Relaxed structures from a DFT study of these cases:
- an O vacancy with added N near the interface of orthorhombic Hf0.5Zr0.5O2(100) on amorphous SiO2
- an O vacancy near the interface of orthorhombic Hf0.5Zr0.5O2(100) on amorphous SiO2

They can include metastable forms and reference structures, such as a clean host or a free molecule. Learned potentials proposed many of the starting structures, and made any amorphous part.

A periodic cell (Hf25NO173Si37Zr25, charge +2, net moment 1 μB), relaxed in HSE06:
261
Lattice="11.3069 0 0 0.0483 11.343 0 0 0 25.8547" pbc="T T T"
O 9.675 7.945 0.006
O 11.202 10.226 0.049
O 2.857 5.974 0.146
O 6.743 1.02 0.178
O 4.94 7.633 0.23
O 9.308 1.829 0.264
O 0.324 6.735 0.313
O 7.256 8.812 0.259
O 4.893 4.086 0.412
O 2.447 10.898 0.373
Zr 2.423 1.792 0.929
Zr 9.114 4.068 0.926
Hf 1.082 4.925 0.919
Hf 3.547 9.265 1.049
Zr 11.287 8.553 1.178
Zr 4.64 5.812 1.254
Zr 6.835 10.652 1.279
Hf 10.465 0.559 1.425
Hf 5.92 2.734 1.353
Hf 8.221 7.355 1.386
O 4.248 1.565 1.786
O 10.908 3.664 1.837
O 8.794 10.7 1.761
O 6.578 6.164 1.867
O 1.846 8.423 1.893
O 7.697 3.28 2.424
O 2.024 3.365 2.433
O 5.329 10.057 2.422
O 0.932 1.047 2.463
O 9.906 7.885 2.547
O 3.232 5.55 2.642
O 8.885 5.566 2.578
O 4.151 7.892 2.657
O 11.028 10.187 2.703
O 6.49 0.978 2.756
O 0.715 6.103 2.932
O 5.309 3.975 3.014
O 7.493 8.649 2.966
O 3.015 10.702 3.041
O 9.8 1.585 3.106
Zr 4.596 0.466 3.598
Zr 0.267 2.798 3.592
Zr 7.059 5.067 3.62
Zr 2.417 7.285 3.585
Zr 9.265 9.647 3.705
Hf 5.648 8.554 3.946
Hf 7.967 1.764 4.01
Hf 3.438 4.032 3.981
Hf 10.307 6.255 3.986
Hf 1.257 10.838 3.98
O 3.518 1.945 4.473
O 10.353 4.199 4.519
O 5.848 6.497 4.473
O 1.266 8.754 4.513
O 8.137 11.062 4.563
O 0.521 1.238 5.045
O 9.59 8.047 5.038
O 5.08 10.307 5.039
O 7.322 3.51 5.056
O 2.774 5.77 5.092
O 1.687 3.511 5.205
O 8.478 5.782 5.207
O 3.964 8.041 5.265
O 10.729 10.327 5.322
O 6.22 1.243 5.351
O 4.707 4.216 5.704
O 0.195 6.495 5.708
O 6.988 8.793 5.664
O 2.486 11.051 5.727
O 9.194 1.975 5.774
Zr 4.6 6.293 6.234
Zr 2.32 1.76 6.25
Zr 9.124 4.036 6.254
Zr 0.09 8.574 6.256
Zr 6.874 10.839 6.279
Hf 8.142 7.391 6.547
Hf 10.372 0.575 6.632
Hf 5.885 2.831 6.629
Hf 1.392 5.097 6.602
Hf 3.668 9.644 6.589
O 6.438 6.221 7.12
O 1.935 8.529 7.133
O 4.154 1.714 7.188
O 10.951 3.97 7.173
O 8.672 10.812 7.258
O 0.841 1.094 7.625
O 3.162 5.632 7.647
O 9.898 7.932 7.62
O 7.649 3.402 7.723
O 5.42 10.192 7.668
O 8.789 5.649 7.818
O 2.004 3.366 7.868
O 4.297 7.948 7.859
O 11.023 10.202 7.945
O 6.532 1.128 8.01
O 0.786 6.248 8.335
O 7.542 8.531 8.307
O 5.298 3.945 8.393
O 3.084 10.762 8.392
O 9.774 1.74 8.46
Zr 2.528 7.412 8.819
Zr 4.721 0.612 8.948
Zr 0.197 2.852 8.877
Zr 6.96 5.195 8.875
Zr 9.21 9.698 8.933
Hf 10.223 6.359 9.104
Hf 3.487 3.955 9.239
Hf 5.726 8.658 9.238
Hf 1.248 10.818 9.199
Hf 7.916 1.939 9.34
O 5.719 6.58 9.708
O 1.296 8.765 9.682
O 3.556 1.957 9.885
O 10.397 4.337 9.856
O 0.57 1.21 10.16
O 2.769 5.767 10.181
O 9.658 8.079 10.164
O 8.41 11.31 10.153
O 5.258 10.42 10.299
O 7.289 3.688 10.424
O 8.436 5.935 10.377
O 1.667 3.455 10.512
O 6.201 1.397 10.62
O 3.928 8.146 10.557
O 10.828 10.319 10.575
O 7.194 9.033 10.819
O 4.622 4.278 11.041
O 0.045 6.514 11.013
O 2.502 10.96 11.145
O 9.142 2.251 11.183
Zr 4.462 6.351 11.447
Zr 0.163 8.53 11.414
Zr 9.033 4.298 11.518
Hf 1.301 5.115 11.531
Hf 10.252 0.661 11.565
Zr 2.245 1.572 11.631
Zr 6.789 10.97 11.566
Hf 8.243 7.561 11.746
Hf 5.859 3.025 12.146
O 6.396 6.445 12.133
O 1.819 8.416 12.313
Hf 3.469 9.501 12.272
O 10.955 4.011 12.444
O 4.117 1.605 12.698
O 2.647 6.048 12.748
N 0.504 1.064 12.8
O 9.811 8.445 12.758
O 9.24 10.921 12.919
O 8.851 5.891 12.987
O 5.173 10.566 13.023
O 6.524 1.229 13.164
O 7.483 3.919 13.195
O 4.596 7.727 13.201
O 1.984 3.591 13.302
O 7.241 8.447 13.366
O 1.523 0.961 13.549
Si 6.133 7.326 13.537
O 4.736 3.893 13.634
Si 5.064 0.706 13.719
Si 9.812 9.694 13.84
Si 0.414 3.925 13.863
Si 7.861 5.239 14.145
O 0.119 9.69 14.127
O 2.789 9.996 14.088
O 0.605 5.501 14.22
Si 2.076 6.264 14.306
Si 3.337 3.846 14.384
O 6.596 6.185 14.61
O 11.092 2.862 14.806
O 1.829 7.689 14.914
Si 1.566 9.304 14.854
O 3.031 5.263 15.131
O 8.942 9.575 15.17
O 4.838 0.908 15.312
O 2.993 2.657 15.416
O 8.74 5.052 15.483
O 0.129 0.463 15.968
Si 10.985 1.976 16.156
Si 4.171 2.028 16.331
O 9.551 7.412 16.448
O 1.441 9.68 16.426
O 9.419 1.932 16.502
O 5.123 3.328 16.57
Si 9.079 8.951 16.661
Si 9.387 5.838 16.773
O 10.776 5.09 17.128
Si 0.329 10.639 17.091
O 0.542 2.747 17.274
O 10.255 9.816 17.363
O 7.495 3.262 17.486
O 7.663 9.058 17.458
O 3.683 1.519 17.792
Si 8.7 2.312 17.893
Si 6.017 3.722 17.861
O 8.562 5.7 18.126
Si 11.104 3.876 18.168
O 6.036 5.286 18.288
O 0.686 0.036 18.467
O 8.18 0.976 18.605
O 9.777 3.154 18.773
Si 7.002 8.928 18.957
O 5.521 2.797 19.078
Si 7.321 5.895 19.115
O 5.385 9.009 19.186
Si 4.206 1.895 19.313
O 0.748 4.335 19.348
O 7.336 7.45 19.489
O 1.284 6.899 19.688
O 7.668 10.076 19.868
Si 8.423 0.121 19.953
O 0.536 9.363 19.966
Si 0.263 10.934 19.957
O 4.618 0.546 20.071
O 10.017 11.182 20.161
O 3.26 2.702 20.366
Si 1.2 5.448 20.393
O 7.487 5.062 20.48
O 3.028 8.749 20.458
Si 1.497 8.245 20.559
Si 4.63 8.79 20.625
O 2.665 5.139 20.958
O 0.972 0.387 21.122
O 7.964 1.017 21.187
O 5.093 4.337 21.261
Si 3.569 3.912 21.438
O 5.131 7.447 21.376
Si 4.654 0.183 21.658
O 0.19 5.515 21.659
O 5.049 9.962 21.662
Si 6.589 4.626 21.751
O 0.959 7.974 22.069
O 3.243 0.429 22.348
Si 7.217 1.685 22.415
O 7.227 3.288 22.361
Si 1.669 0.617 22.545
O 5.722 1.086 22.463
Si 0.412 6.633 22.814
O 6.493 5.8 22.861
Si 5.442 7.029 22.905
O 3.332 3.639 23.023
O 1.357 2.085 23.155
O 4.085 6.666 23.684
O 10.365 6.729 23.681
O 6.142 8.241 23.746
O 1.233 10.881 23.67
O 8.043 1.333 23.771
O 1.591 6.254 23.836
Si 2.478 2.806 24.114
Si 2.808 6.932 24.663
O 3.29 1.702 24.958
O 2.649 8.454 25.186
Si 7.926 1.849 25.269
Si 10.176 6.401 25.265
Si 5.873 8.665 25.256
Si 1.142 11.061 25.253
O 1.854 3.537 25.481
O 10.673 4.753 25.52
O 7.444 3.35 25.645
O 5.208 10.083 25.667
O 0.59 1.179 25.791
O 8.637 5.852 25.829

A periodic cell (Hf25NO173Si37Zr25, charge +1), relaxed in HSE06:
261
Lattice="11.3069 0 0 0.0483 11.343 0 0 0 25.8547" pbc="T T T"
O 9.681 7.96 0.026
O 11.207 10.232 0.053
O 6.748 1.03 0.19
O 2.87 5.983 0.165
O 4.953 7.63 0.233
O 9.313 1.846 0.278
O 0.333 6.75 0.33
O 7.264 8.82 0.259
O 4.898 4.096 0.421
O 2.451 10.906 0.378
Zr 2.421 1.802 0.943
Zr 9.119 4.084 0.94
Hf 1.089 4.94 0.945
Hf 3.556 9.28 1.067
Zr 11.294 8.566 1.197
Zr 4.649 5.82 1.278
Zr 6.84 10.656 1.289
Hf 10.465 0.57 1.435
Hf 5.919 2.744 1.368
Hf 8.227 7.365 1.4
O 4.249 1.572 1.789
O 10.913 3.667 1.841
O 8.797 10.713 1.764
O 6.59 6.17 1.875
O 1.855 8.429 1.898
O 7.7 3.285 2.435
O 2.024 3.369 2.442
O 5.327 10.057 2.42
O 0.936 1.052 2.464
O 8.894 5.571 2.578
O 9.912 7.892 2.561
O 3.231 5.551 2.654
O 4.159 7.887 2.652
O 11.028 10.196 2.703
O 6.485 0.982 2.768
O 0.719 6.102 2.932
O 5.311 3.987 3.017
O 7.495 8.665 2.961
O 3.018 10.701 3.028
O 9.8 1.59 3.114
Zr 4.593 0.469 3.61
Zr 0.267 2.803 3.606
Zr 7.069 5.07 3.635
Zr 2.427 7.289 3.6
Zr 9.272 9.655 3.721
Hf 7.964 1.768 4.028
Hf 3.441 4.033 3.997
Hf 10.314 6.259 3.998
Hf 5.654 8.556 3.95
Hf 1.259 10.842 3.984
O 3.521 1.948 4.471
O 10.357 4.201 4.525
O 5.851 6.501 4.467
O 1.262 8.757 4.506
O 8.137 11.066 4.568
O 0.521 1.24 5.041
O 9.589 8.052 5.043
O 5.084 10.309 5.035
O 7.321 3.516 5.065
O 2.771 5.769 5.101
O 1.69 3.505 5.215
O 8.486 5.782 5.197
O 3.958 8.038 5.24
O 10.729 10.334 5.314
O 6.226 1.248 5.369
O 4.707 4.216 5.705
O 0.2 6.494 5.703
O 6.986 8.794 5.659
O 2.494 11.056 5.703
O 9.194 1.979 5.78
Zr 4.601 6.296 6.24
Zr 2.31 1.758 6.267
Zr 9.123 4.038 6.271
Zr 0.093 8.58 6.266
Zr 6.879 10.844 6.295
Hf 10.371 0.581 6.647
Hf 1.388 5.09 6.619
Hf 8.141 7.388 6.552
Hf 3.671 9.643 6.579
Hf 5.874 2.839 6.657
O 6.442 6.201 7.094
O 1.943 8.539 7.122
O 4.15 1.71 7.184
O 10.952 3.956 7.18
O 8.671 10.819 7.269
O 0.838 1.096 7.614
O 9.904 7.92 7.616
O 7.644 3.394 7.731
O 3.167 5.625 7.656
O 5.426 10.193 7.667
O 8.782 5.644 7.798
O 4.31 7.938 7.819
O 2.001 3.368 7.898
O 11.028 10.18 7.902
O 6.518 1.127 8.033
O 0.789 6.239 8.306
O 7.552 8.527 8.285
O 3.096 10.777 8.326
O 5.266 3.938 8.412
O 9.772 1.719 8.48
Zr 2.549 7.382 8.82
Zr 4.695 0.634 8.946
Zr 0.2 2.858 8.923
Zr 6.958 5.187 8.88
Zr 9.239 9.681 8.934
Hf 10.232 6.33 9.097
Hf 5.733 8.666 9.214
Hf 1.275 10.759 9.176
Hf 3.444 3.99 9.312
Hf 7.917 1.948 9.371
O 5.747 6.6 9.659
O 1.291 8.715 9.65
O 10.298 4.295 9.808
O 3.51 1.964 9.907
O 0.574 1.143 10.122
O 9.658 8.053 10.149
O 2.769 5.8 10.219
O 8.418 11.306 10.197
O 5.234 10.435 10.293
O 7.271 3.705 10.429
O 8.428 5.939 10.365
O 3.947 8.174 10.483
O 10.817 10.242 10.502
O 6.173 1.415 10.635
O 1.606 3.511 10.574
O 7.183 9.052 10.787
O 0.054 6.483 10.939
O 2.523 10.88 10.969
O 4.656 4.295 11.059
O 9.077 2.243 11.194
Zr 4.491 6.398 11.416
Zr 0.193 8.468 11.402
Hf 10.202 0.585 11.508
Zr 9.046 4.302 11.51
Zr 2.153 1.537 11.562
Zr 6.712 10.97 11.564
Hf 8.265 7.582 11.721
Hf 1.313 5.217 11.787
O 6.418 6.492 12.115
Hf 5.895 3.09 12.177
Hf 3.462 9.54 12.206
O 1.884 8.332 12.271
O 10.877 4.085 12.508
N 0.218 1.731 12.595
O 0.765 0.436 12.731
O 9.836 8.496 12.717
O 3.756 1.35 12.821
O 2.995 5.953 12.78
O 8.836 5.945 12.973
O 5.195 10.528 13.031
O 9.404 10.971 13.045
O 4.644 7.845 13.128
O 6.322 1.288 13.162
O 7.462 3.974 13.217
O 1.959 3.507 13.301
O 7.281 8.511 13.33
Si 0.345 3.108 13.529
Si 6.154 7.409 13.497
O 0.75 5.955 13.641
Si 4.91 0.656 13.742
O 4.648 3.688 13.674
Si 9.9 9.662 13.887
O 2.753 10.106 13.997
Si 7.863 5.314 14.138
Si 2.185 6.338 14.221
O 0.169 9.5 14.265
Si 3.232 3.784 14.418
O 6.59 6.265 14.587
Si 1.691 9.285 14.875
O 11.158 2.988 15.005
O 2.202 7.74 14.967
O 2.883 5.189 15.146
O 8.975 9.528 15.185
O 4.772 0.85 15.353
O 2.901 2.593 15.468
O 8.717 5.104 15.486
O 0.248 0.487 15.974
Si 11.03 1.97 16.25
Si 4.114 1.989 16.348
O 1.594 9.708 16.444
O 9.627 7.405 16.513
O 9.458 1.837 16.574
O 5.064 3.299 16.569
Si 9.161 8.948 16.682
Si 9.406 5.83 16.779
Si 0.447 10.637 17.079
O 10.764 5.042 17.155
O 10.364 9.821 17.335
O 0.523 2.685 17.447
O 7.468 3.223 17.408
O 7.754 9.076 17.503
O 3.665 1.494 17.828
Si 5.999 3.699 17.824
Si 8.661 2.29 17.9
O 8.555 5.687 18.12
Si 11.052 3.86 18.237
O 6.033 5.265 18.255
O 0.852 11.34 18.477
O 8.078 0.992 18.644
O 9.691 3.162 18.806
Si 7.048 8.928 18.978
O 5.521 2.801 19.071
Si 7.309 5.877 19.093
O 5.427 9.043 19.202
Si 4.211 1.896 19.326
O 0.664 4.348 19.428
O 7.321 7.429 19.484
O 1.276 6.915 19.718
O 7.729 10.049 19.918
Si 0.293 10.951 19.948
Si 8.431 0.128 19.96
O 0.508 9.372 20.035
O 4.643 0.559 20.096
O 10.049 11.266 20.051
O 3.262 2.701 20.38
Si 1.178 5.467 20.429
O 3.038 8.771 20.432
O 7.471 5.047 20.461
Si 1.509 8.263 20.582
Si 4.642 8.807 20.623
O 2.65 5.138 20.966
O 0.968 0.406 21.135
O 8.008 0.981 21.239
O 5.082 4.343 21.267
Si 3.559 3.915 21.448
O 5.126 7.46 21.378
Si 4.662 0.191 21.679
Si 6.584 4.623 21.742
O 0.186 5.549 21.704
O 5.043 9.968 21.681
O 1.018 7.988 22.106
O 7.227 3.283 22.346
O 3.246 0.448 22.357
Si 7.234 1.682 22.431
O 5.739 1.081 22.486
Si 1.671 0.633 22.556
O 6.499 5.805 22.846
Si 0.435 6.663 22.852
Si 5.447 7.034 22.905
O 3.33 3.648 23.034
O 1.356 2.1 23.165
O 4.094 6.664 23.689
O 10.384 6.774 23.707
O 6.15 8.241 23.749
O 1.237 10.894 23.677
O 8.056 1.353 23.792
O 1.605 6.255 23.868
Si 2.476 2.818 24.13
Si 2.828 6.939 24.684
O 3.288 1.71 24.965
O 2.669 8.463 25.192
Si 7.929 1.864 25.291
Si 10.185 6.419 25.286
Si 5.88 8.667 25.262
Si 1.146 11.071 25.262
O 1.857 3.549 25.496
O 10.68 4.772 25.533
O 7.445 3.365 25.659
O 5.214 10.086 25.668
O 0.591 1.189 25.795
O 8.643 5.867 25.832

A periodic cell (Hf25NO173Si37Zr25, charge +1), relaxed in HSE06:
261
Lattice="11.3069 0 0 0.0483 11.343 0 0 0 25.8547" pbc="T T T"
O 9.68 7.976 0.022
O 11.205 10.246 0.053
O 6.749 1.044 0.176
O 2.868 5.993 0.175
O 4.951 7.642 0.239
O 9.314 1.861 0.277
O 0.327 6.763 0.332
O 7.262 8.835 0.257
O 4.903 4.115 0.407
O 2.45 10.915 0.378
Zr 2.419 1.817 0.941
Zr 9.114 4.101 0.936
Hf 1.085 4.948 0.929
Hf 3.555 9.287 1.059
Zr 11.289 8.581 1.199
Zr 4.649 5.827 1.283
Zr 6.836 10.673 1.281
Hf 10.464 0.586 1.433
Hf 5.921 2.76 1.356
Hf 8.224 7.385 1.399
O 4.247 1.595 1.784
O 10.907 3.688 1.836
O 8.793 10.731 1.759
O 6.588 6.192 1.873
O 1.851 8.45 1.893
O 7.695 3.308 2.425
O 2.021 3.395 2.428
O 5.321 10.082 2.413
O 0.931 1.076 2.464
O 8.889 5.594 2.578
O 9.904 7.915 2.561
O 3.229 5.577 2.66
O 4.151 7.915 2.657
O 11.025 10.217 2.705
O 6.485 1.005 2.754
O 0.713 6.129 2.935
O 5.304 4.017 3.002
O 7.488 8.687 2.96
O 3.013 10.732 3.038
O 9.797 1.611 3.109
Zr 4.593 0.496 3.606
Zr 0.261 2.829 3.601
Zr 7.062 5.098 3.633
Zr 2.417 7.313 3.598
Zr 9.264 9.68 3.72
Hf 7.961 1.79 4.019
Hf 3.435 4.059 3.995
Hf 10.307 6.285 3.998
Hf 5.646 8.583 3.951
Hf 1.256 10.866 3.986
O 3.512 1.974 4.467
O 10.345 4.226 4.515
O 5.844 6.527 4.466
O 1.257 8.783 4.507
O 8.126 11.091 4.559
O 0.514 1.269 5.043
O 9.581 8.081 5.044
O 5.072 10.335 5.031
O 7.315 3.539 5.054
O 2.763 5.797 5.101
O 1.681 3.537 5.202
O 8.474 5.813 5.2
O 6.21 1.274 5.349
O 3.955 8.065 5.252
O 10.724 10.36 5.316
O 4.704 4.247 5.697
O 0.187 6.521 5.708
O 6.979 8.823 5.66
O 2.479 11.082 5.717
O 9.185 2.003 5.775
Zr 4.587 6.324 6.243
Zr 2.299 1.791 6.261
Zr 9.117 4.065 6.263
Zr 0.084 8.609 6.268
Zr 6.864 10.872 6.292
Hf 10.368 0.608 6.644
Hf 5.873 2.862 6.641
Hf 1.381 5.121 6.616
Hf 8.133 7.424 6.556
Hf 3.657 9.67 6.586
O 6.428 6.248 7.104
O 1.932 8.548 7.119
O 4.139 1.744 7.177
O 10.95 3.972 7.157
O 8.667 10.845 7.251
O 0.834 1.131 7.629
O 9.894 7.957 7.617
O 7.638 3.424 7.716
O 3.154 5.658 7.651
O 5.407 10.219 7.653
O 8.773 5.681 7.795
O 4.287 7.97 7.843
O 2.001 3.394 7.875
O 11.027 10.223 7.921
O 6.51 1.152 8.001
O 0.773 6.261 8.323
O 7.537 8.57 8.307
O 5.267 3.963 8.398
O 3.077 10.799 8.352
O 9.767 1.737 8.47
Zr 2.525 7.418 8.827
Zr 4.68 0.667 8.936
Zr 0.194 2.883 8.903
Zr 6.946 5.219 8.873
Zr 9.233 9.742 8.937
Hf 10.206 6.381 9.097
Hf 5.716 8.684 9.227
Hf 1.263 10.82 9.217
Hf 7.913 1.952 9.342
Hf 3.453 3.994 9.293
O 1.262 8.758 9.647
O 5.715 6.61 9.681
O 10.294 4.337 9.767
O 3.492 1.98 9.914
O 0.576 1.206 10.167
O 2.769 5.811 10.199
O 9.628 8.109 10.155
O 8.345 11.297 10.152
O 5.22 10.467 10.256
O 7.265 3.722 10.397
O 8.415 5.97 10.358
O 1.603 3.555 10.51
O 3.923 8.187 10.537
O 10.8 10.338 10.541
O 6.152 1.449 10.597
O 7.101 9.027 10.851
O 11.332 6.538 10.973
O 4.637 4.291 11.07
O 2.453 10.883 11.058
O 9.047 2.247 11.178
Zr 4.462 6.389 11.44
Zr 0.146 8.555 11.387
Zr 9.04 4.319 11.488
Zr 6.695 10.983 11.529
Hf 10.257 0.697 11.615
Zr 2.134 1.601 11.646
Hf 1.276 5.198 11.653
Hf 8.225 7.58 11.745
Hf 5.951 3.063 12.113
O 6.396 6.425 12.128
Hf 3.405 9.519 12.25
O 1.803 8.335 12.284
O 10.879 4.113 12.35
N 0.222 1.943 12.641
O 9.79 8.512 12.72
O 2.812 5.991 12.753
O 0.747 0.618 12.869
O 3.772 1.281 12.852
O 8.841 5.933 12.973
O 5.191 10.467 13.025
O 6.349 1.231 13.104
O 9.38 10.999 13.059
O 2.13 3.393 13.216
O 7.529 3.922 13.19
O 4.61 7.732 13.188
O 7.259 8.409 13.395
Si 6.131 7.308 13.535
Si 0.439 3.44 13.596
Si 4.95 0.603 13.733
O 4.776 3.614 13.655
O 0.769 5.281 13.884
Si 9.848 9.678 13.888
Si 7.889 5.258 14.137
O 2.747 9.913 14.098
Si 2.134 6.095 14.279
O 0.119 9.516 14.251
Si 3.355 3.659 14.371
O 6.583 6.149 14.602
O 1.861 7.519 14.92
Si 1.591 9.139 14.889
O 11.229 3.003 15.018
O 3.077 5.088 15.113
O 8.931 9.526 15.188
O 4.859 0.787 15.351
O 2.98 2.505 15.444
O 8.766 5.08 15.477
O 0.32 0.459 15.985
Si 11.102 1.953 16.225
Si 4.183 1.916 16.347
O 9.525 1.808 16.55
O 9.627 7.399 16.505
O 1.504 9.555 16.46
O 5.114 3.238 16.564
Si 9.135 8.938 16.68
Si 9.433 5.817 16.778
Si 0.435 10.593 17.078
O 10.797 5.04 17.159
O 10.315 9.838 17.336
O 0.574 2.669 17.445
O 7.517 3.187 17.387
O 7.727 9.047 17.497
O 3.723 1.435 17.828
Si 6.049 3.652 17.816
Si 8.716 2.253 17.87
O 8.58 5.671 18.118
Si 11.087 3.839 18.226
O 6.067 5.218 18.245
O 0.861 11.286 18.475
O 8.128 0.956 18.616
O 9.729 3.134 18.786
Si 7.046 8.908 18.982
O 5.573 2.757 19.067
Si 7.329 5.852 19.088
O 5.43 9.035 19.219
Si 4.255 1.863 19.324
O 0.679 4.33 19.432
O 7.315 7.404 19.477
O 1.289 6.897 19.724
O 7.749 10.026 19.909
Si 8.449 0.109 19.952
Si 0.304 10.925 19.953
O 4.676 0.536 20.116
O 0.499 9.344 20.051
O 10.066 11.256 20.083
O 3.296 2.685 20.358
Si 1.189 5.449 20.434
O 3.041 8.766 20.436
O 7.495 5.034 20.463
Si 1.516 8.246 20.588
Si 4.644 8.796 20.637
O 2.662 5.117 20.963
O 1.001 0.383 21.125
O 7.996 0.972 21.215
O 5.1 4.335 21.246
Si 3.58 3.897 21.432
O 5.123 7.444 21.386
Si 4.678 0.174 21.699
Si 6.598 4.612 21.736
O 0.199 5.534 21.711
O 5.044 9.948 21.704
O 1.039 7.971 22.116
O 7.232 3.27 22.343
O 3.262 0.446 22.37
Si 7.247 1.669 22.426
O 5.758 1.057 22.51
Si 1.684 0.627 22.552
O 6.504 5.79 22.845
Si 0.444 6.65 22.857
Si 5.451 7.018 22.911
O 3.353 3.63 23.019
O 1.366 2.098 23.152
O 4.098 6.651 23.698
O 10.388 6.78 23.704
O 1.24 10.897 23.678
O 8.082 1.353 23.785
O 6.155 8.226 23.754
O 1.607 6.241 23.881
Si 2.484 2.819 24.119
Si 2.831 6.938 24.687
O 3.29 1.716 24.967
O 2.673 8.465 25.185
Si 7.936 1.874 25.28
Si 10.183 6.434 25.283
Si 5.879 8.672 25.26
Si 1.145 11.082 25.262
O 1.858 3.56 25.478
O 10.676 4.785 25.525
O 7.45 3.377 25.644
O 5.212 10.094 25.657
O 0.592 1.201 25.792
O 8.64 5.884 25.831
